Relaxed crystal structures

Co8Ge (I4/mmm), relaxed in r2SCAN:
{"group": "I4/mmm", "cell": {"a": 7.498, "c": 3.562}, "sites": [["Ge", "2a", 0, 0, 0], ["Co", "8h", 0.3285, 0.3285, 0], ["Co", "8i", 0.3392, 0, 0]]}

Co13Ge3 (Pm-3m), relaxed in r2SCAN:
{"group": "Pm-3m", "cell": {"a": 5.653}, "sites": [["Co", "1a", 0, 0, 0], ["Co", "1b", 0.5, 0.5, 0.5], ["Ge", "3c", 0, 0.5, 0.5], ["Co", "3d", 0.5, 0, 0], ["Co", "8g", 0.2479, 0.2479, 0.2479]]}

Co7Ge (Im-3m), relaxed in r2SCAN:
{"group": "Im-3m", "cell": {"a": 5.652}, "sites": [["Ge", "2a", 0, 0, 0], ["Co", "6b", 0, 0.5, 0.5], ["Co", "8c", 0.25, 0.25, 0.25]]}

Co6Ge (C2/m), relaxed in r2SCAN:
{"group": "C2/m", "cell": {"a": 8.499, "b": 3.985, "c": 4.685, "beta": 96.2}, "sites": [["Ge", "2a", 0, 0, 0], ["Co", "4i", 0.8564, 0, 0.4233], ["Co", "4i", 0.7172, 0, 0.8513], ["Co", "4i", 0.5731, 0, 0.2876]]}

Y3Co8 (Im-3m), relaxed in r2SCAN:
{"group": "Im-3m", "cell": {"a": 8.773}, "sites": [["Y", "12e", 0.2841, 0, 0], ["Co", "8c", 0.25, 0.25, 0.25], ["Co", "24h", 0, 0.3342, 0.3342]]}

Co7Ge (Cmmm), relaxed in r2SCAN:
{"group": "Cmmm", "cell": {"a": 7.98, "b": 5.656, "c": 3.995}, "sites": [["Ge", "2a", 0, 0, 0], ["Co", "2b", 0.5, 0, 0], ["Co", "4e", 0.25, 0.25, 0], ["Co", "4h", 0.2534, 0, 0.5], ["Co", "4j", 0, 0.253, 0.5]]}

Co7Ge (P-6m2), relaxed in r2SCAN:
{"group": "P-6m2", "cell": {"a": 4.999, "c": 4.061}, "sites": [["Ge", "1a", 0, 0, 0], ["Co", "3j", 0.5003, 0.4997, 0], ["Co", "3k", 0.1681, 0.8319, 0.5], ["Co", "1f", "2/3", "1/3", 0.5]]}
